Relaxed crystal structures

Nd2Pd2Ag (P4/mbm), relaxed in r2SCAN:
{"group": "P4/mbm", "cell": {"a": 7.746, "c": 3.855}, "sites": [["Nd", "4g", 0.1735, 0.6735, 0], ["Pd", "4h", 0.3715, 0.8715, 0.5], ["Ag", "2b", 0, 0, 0.5]]}

Pd6Ag3As (C2/m), no spin, relaxed in r2SCAN:
{"group": "C2/m", "cell": {"a": 9.104, "b": 4.341, "c": 8.07, "beta": 98.58}, "sites": [["As", "2a", 0, 0, 0], ["Pd", "4i", 0.2629, 0, 0.099], ["Pd", "4i", 0.5716, 0, 0.1732], ["Pd", "4i", 0.89, 0, 0.2725], ["Ag", "4i", 0.1878, 0, 0.4075], ["Ag", "2d", 0, 0.5, 0.5]]}
